Relaxed surfaces of In2AsSe (P4/mmm)

Miller indices refer to the conventional cell with roughly a = 4.1 Å, c = 5.7 Å. A slab's termination, or an adsorbate's site, needn't be the most stable one. Unless it was free, the lattice is the bulk crystal's, which may come from another functional.

A (001) slab (3 As, 6 In and 3 Se atoms), relaxed in r2SCAN+rVV10 with the first 4 atoms held:
12
Lattice="4.0522 0 0 0 4.0522 0 0 0 28.5761" pbc="T T F"
In 0 0 12.864
Se 2.026 2.026 12.864
As 0 0 15.712
In 2.026 2.026 15.712
Se 2.026 2.026 6.964
In 0 0 7.297
In 2.026 2.026 9.893
As 0 0 10.061
Se 2.026 2.026 18.49
In 0 0 18.614
In 2.026 2.026 21.333
As 0 0 21.362

A (110) slab (5 As, 10 In and 5 Se atoms), relaxed in r2SCAN+rVV10:
20
Lattice="5.6944 0 0 0 5.7307 0 0 0 25.8013" pbc="T T F"
Se 0 0 7.098
In 0 2.865 7.208
As 2.847 2.865 7.168
In 2.847 0 7.353
In 0 0 9.964
Se 0 2.865 10.045
In 2.847 2.865 9.982
As 2.847 0 10.123
Se 0 0 12.901
In 2.847 0 12.901
In 0 2.865 12.901
As 2.847 2.865 12.901
As 2.847 0 15.679
In 0 0 15.837
Se 0 2.865 15.756
In 2.847 2.865 15.82
In 2.847 0 18.448
In 0 2.865 18.593
As 2.847 2.865 18.633
Se 0 0 18.704

A (101) slab (5 As, 10 In and 5 Se atoms), relaxed in r2SCAN+rVV10 with the first 8 atoms held:
20
Lattice="4.0522 0 0 0 6.989 0 0 0 29.1971" pbc="T T F"
Se 2.026 1.115 12.122
As 0 4.61 12.122
In 2.026 3.435 13.773
In 0 6.93 13.773
As 0 2.261 15.424
Se 2.026 5.755 15.424
In 2.026 1.086 17.075
In 0 4.58 17.075
In 0 4.853 7.029
In 2.026 0.967 7.127
Se 2.026 3.462 8.748
As 0 0.019 8.991
In 0 2.344 10.445
In 2.026 5.78 10.471
As 0 6.901 18.343
Se 2.026 3.412 18.501
In 0 6.747 20.95
In 2.026 3.548 21.198
Se 0 2.167 22.046
As 2.026 5.84 22.316

A (100) slab (8 As, 16 In and 8 Se atoms), relaxed in r2SCAN+rVV10:
32
Lattice="5.6944 0 0 0 8.1044 0 0 0 30.5488" pbc="T T F"
In 0 0 7.247
As 2.847 0 7.224
Se 0 2.035 9.196
Se 0 6.069 9.196
In 2.847 1.798 9.309
In 2.847 6.306 9.309
In 0 4.052 11.122
As 2.847 4.052 11.054
In 0 0 11.161
As 2.847 0 11.407
Se 0 2.065 13.236
Se 0 6.039 13.236
In 2.847 2.108 13.274
In 2.847 5.997 13.274
In 0 0 15.249
As 2.847 0 15.256
In 0 4.052 15.3
As 2.847 4.052 15.293
In 2.847 1.945 17.275
Se 0 1.987 17.313
Se 0 6.118 17.313
In 2.847 6.16 17.275
As 2.847 4.052 19.142
In 0 0 19.427
In 0 4.052 19.388
As 2.847 0 19.495
In 2.847 2.254 21.24
In 2.847 5.85 21.24
Se 0 2.017 21.352
Se 0 6.087 21.352
In 0 4.052 23.301
As 2.847 4.052 23.325

A (114) slab (9 As, 18 In and 9 Se atoms), relaxed in r2SCAN+rVV10 with the first 12 atoms held:
36
Lattice="5.7307 0 0 0 12.798 0 0 0 27.0892" pbc="T T F"
In 0 6.367 12.27
As 2.865 6.367 12.27
Se 0 12.766 12.27
In 2.865 12.766 12.27
As 0 3.801 13.545
In 2.865 3.801 13.545
In 0 10.2 13.545
Se 2.865 10.2 13.545
In 0 1.235 14.82
As 2.865 1.235 14.82
Se 0 7.634 14.82
In 2.865 7.634 14.82
Se 0 9.825 7.057
In 2.865 10.018 7.397
Se 2.865 7.353 8.315
In 0 7.636 8.637
Se 0 4.981 9.459
In 0 11.244 9.609
As 2.865 11.419 9.794
In 2.865 5.079 9.887
Se 2.865 2.475 10.789
In 2.865 8.88 10.914
In 0 2.632 11.072
As 0 8.854 11.083
Se 2.865 5.074 16.009
As 0 11.433 15.981
In 2.865 11.394 16.082
In 0 5.016 16.162
Se 0 2.434 17.332
As 2.865 8.824 17.341
In 0 8.962 17.282
In 2.865 2.586 17.352
As 0 6.443 18.513
In 2.865 6.254 18.557
In 0 3.967 19.697
As 2.865 3.783 19.798

A (111) slab (12 As, 24 In and 12 Se atoms), relaxed in r2SCAN+rVV10:
48
Lattice="5.7307 0 0 0 12.7494 0 0 0 29.6974" pbc="T T F"
Se 0 11.568 7.041
In 2.865 11.728 7.255
As 0 7.702 8.435
As 2.865 1.428 8.549
In 0 1.129 8.61
In 2.865 7.578 8.658
In 0 10.195 9.451
Se 0 3.859 9.69
Se 2.865 10.206 9.735
In 2.865 3.801 9.896
In 0 6.396 10.838
In 2.865 0.024 10.991
As 2.865 6.28 11.135
As 0 12.608 11.07
In 0 2.535 12.19
Se 0 8.883 12.265
In 2.865 8.934 12.334
Se 2.865 2.501 12.361
As 0 5.056 13.531
In 0 11.376 13.606
As 2.865 11.463 13.573
In 2.865 5.03 13.69
Se 0 1.222 14.808
In 0 7.605 14.75
In 2.865 1.216 14.947
Se 2.865 7.599 14.89
In 0 3.791 16.007
As 0 10.107 16.125
In 2.865 10.194 16.091
As 2.865 3.765 16.166
Se 0 6.32 17.336
In 0 12.636 17.363
Se 2.865 12.687 17.432
In 2.865 6.286 17.507
As 0 2.541 18.562
As 2.865 8.962 18.627
In 0 8.797 18.706
In 2.865 2.424 18.859
In 0 5.019 19.801
Se 2.865 4.961 20.008
Se 0 11.364 19.962
In 2.865 11.375 20.246
In 0 1.243 21.039
As 0 7.393 21.148
In 2.865 7.692 21.088
As 2.865 1.118 21.262
In 0 9.842 22.443
Se 2.865 10.002 22.657

A (212) slab (14 As, 28 In and 14 Se atoms), relaxed in r2SCAN+rVV10:
56
Lattice="9.9049 0 0 3.3574 12.3498 0 0 0 25.0416" pbc="T T F"
In 3.201 11.366 7.094
Se 1.828 5.113 7.161
In 6.674 0.91 7.753
As 8.139 7.529 7.808
As 1.833 0.902 8.044
In 3.415 6.88 8.326
Se 4.679 9.199 8.499
Se 8.407 3.193 8.666
In 9.617 5.608 8.741
In 3.051 3.242 8.844
In 9.758 9.252 8.999
As 5.006 5.154 9.49
As 11.434 11.331 9.511
In 6.565 11.681 9.651
In 10.003 1.514 10.145
In 6.619 7.612 10.097
Se 5.033 1.434 10.184
Se 11.491 7.413 10.254
In 6.83 3.556 10.881
In 3.257 9.689 10.951
As 8.066 9.882 11.035
As 1.718 3.513 11.222
In 3.475 5.68 11.711
Se 8.313 5.775 11.701
In 9.939 11.963 11.719
Se 4.833 11.899 11.771
In 3.274 1.803 12.521
As 8.226 1.803 12.521
As 4.952 7.978 12.521
In 9.905 7.978 12.521
In 9.871 3.992 13.322
Se 5.072 4.056 13.271
Se 11.497 10.18 13.341
In 6.43 10.276 13.331
As 4.83 0.092 13.819
As 1.839 6.073 14.006
In 6.648 6.266 14.091
In 9.622 0.05 14.16
Se 8.319 8.543 14.788
In 6.449 2.092 14.896
Se 1.514 2.172 14.857
In 3.286 8.344 14.944
In 3.339 4.275 15.391
As 8.375 4.624 15.531
As 4.899 10.802 15.552
In 10.052 6.703 16.043
In 3.496 0.364 16.198
In 10.193 10.347 16.301
Se 8.045 0.413 16.375
Se 5.226 6.756 16.543
In 6.49 9.075 16.715
As 4.714 2.704 16.998
As 11.671 8.427 17.233
In 9.779 2.695 17.288
In 6.704 4.589 17.948
Se 8.077 10.842 17.88

A (114) slab (9 As, 18 In and 9 Se atoms), relaxed in r2SCAN+rVV10:
36
Lattice="5.7307 0 0 0 12.798 0 0 0 24.5394" pbc="T T F"
Se 0 5.146 7.029
As 2.865 11.401 7.24
In 2.865 5.143 7.301
In 0 11.281 7.333
Se 2.865 2.473 8.317
In 0 2.809 8.526
As 0 8.845 8.576
In 2.865 9.048 8.568
In 0 6.305 9.628
In 2.865 12.764 9.622
As 2.865 6.472 9.764
Se 0 12.773 9.757
In 2.865 3.728 10.895
In 0 10.155 10.943
As 0 3.872 11.086
Se 2.865 10.197 11.088
In 0 1.235 12.27
As 2.865 1.235 12.27
Se 0 7.634 12.27
In 2.865 7.634 12.27
Se 2.865 5.07 13.451
As 0 11.395 13.453
In 0 5.112 13.597
In 2.865 11.539 13.644
Se 0 2.494 14.782
As 2.865 8.795 14.775
In 2.865 2.503 14.918
In 0 8.962 14.911
In 2.865 6.219 15.972
As 0 6.422 15.963
In 0 12.458 16.014
Se 2.865 12.794 16.223
In 0 3.986 17.206
In 2.865 10.124 17.238
As 2.865 3.866 17.299
Se 0 10.121 17.511

A (113) slab (14 As, 28 In and 14 Se atoms), relaxed in r2SCAN+rVV10:
56
Lattice="5.7307 0 0 0 20.6221 0 0 0 25.417" pbc="T T F"
Se 0 18.279 7.074
In 2.865 18.291 7.339
As 0 1.61 8.007
As 2.865 11.802 8.004
In 2.865 1.411 8.09
In 0 11.697 8.151
Se 0 5.593 8.668
Se 2.865 15.792 8.661
In 2.865 5.633 8.865
In 0 16.162 8.863
In 0 19.909 9.404
As 0 9.435 9.648
In 2.865 9.642 9.615
As 2.865 19.761 9.736
In 0 3.26 10.165
In 2.865 13.436 10.217
Se 0 13.506 10.316
Se 2.865 3.122 10.354
In 0 7.026 11.06
In 2.865 17.297 11.098
As 2.865 7.275 11.151
As 0 17.491 11.262
Se 0 0.734 11.927
In 0 10.981 11.857
Se 2.865 11.133 11.941
In 2.865 0.721 11.952
As 0 4.717 12.708
In 2.865 4.717 12.708
In 0 15.028 12.708
As 2.865 15.028 12.708
Se 0 8.7 13.489
In 2.865 8.714 13.465
Se 2.865 18.924 13.476
In 0 19.075 13.559
As 0 12.566 14.155
As 2.865 2.159 14.266
In 2.865 12.759 14.319
In 0 2.409 14.357
Se 2.865 6.312 15.063
Se 0 16.55 15.101
In 2.865 16.621 15.2
In 0 6.174 15.252
As 2.865 10.296 15.681
As 0 -0.001 15.769
In 2.865 20.414 15.802
In 0 10.148 16.013
In 2.865 3.802 16.552
In 0 13.895 16.554
Se 0 3.841 16.749
Se 2.865 14.265 16.756
In 2.865 8.024 17.327
In 0 18.359 17.266
As 0 7.825 17.41
As 2.865 18.255 17.413
In 2.865 11.765 18.078
Se 0 11.777 18.342

A (111) slab (6 As, 12 In and 6 Se atoms), relaxed in r2SCAN+rVV10 with the first 8 atoms held:
24
Lattice="5.7307 0 0 2.8653 6.3747 0 0 0 28.4176" pbc="T T F"
Se 2.865 2.511 12.289
In 5.731 2.511 12.289
In 2.865 5.054 13.569
As 5.731 5.054 13.569
In 2.865 1.223 14.849
Se 5.731 1.223 14.849
As 2.865 3.766 16.128
In 5.731 3.766 16.128
Se 2.865 5.092 7.049
In 5.731 5.291 7.253
In 5.731 1.076 8.552
As 2.865 1.354 8.569
In 2.865 3.893 9.554
Se 5.731 3.83 9.759
In 5.731 6.367 10.99
As 2.865 6.279 11.078
Se 5.731 6.339 17.381
In 2.865 6.232 17.464
As 5.731 2.569 18.651
In 2.865 2.408 18.844
In 5.731 5.094 19.899
Se 2.865 4.95 20.011
In 5.731 1.163 21.072
As 2.865 1.027 21.271

A (112) slab (7 As, 14 In and 7 Se atoms), relaxed in r2SCAN+rVV10:
28
Lattice="5.7307 0 0 0 8.0788 0 0 0 26.458" pbc="T T F"
Se 2.865 4.063 7.032
In 0 4.146 7.268
In 0 7.945 7.343
As 2.865 8.078 7.277
In 2.865 2.097 8.974
In 2.865 6.008 9.048
Se 0 1.999 9.207
As 0 6.027 9.363
As 2.865 3.972 11.125
In 0 8.053 11.23
In 0 3.964 11.256
Se 2.865 8.04 11.272
As 0 1.956 13.229
In 2.865 1.956 13.229
Se 0 5.995 13.229
In 2.865 5.995 13.229
In 0 3.937 15.228
Se 2.865 3.95 15.186
In 0 8.026 15.202
As 2.865 8.018 15.333
As 0 5.963 17.095
Se 0 1.912 17.251
In 2.865 5.982 17.41
In 2.865 1.814 17.484
In 0 4.045 19.115
As 2.865 3.912 19.181
In 0 7.844 19.19
Se 2.865 7.927 19.426
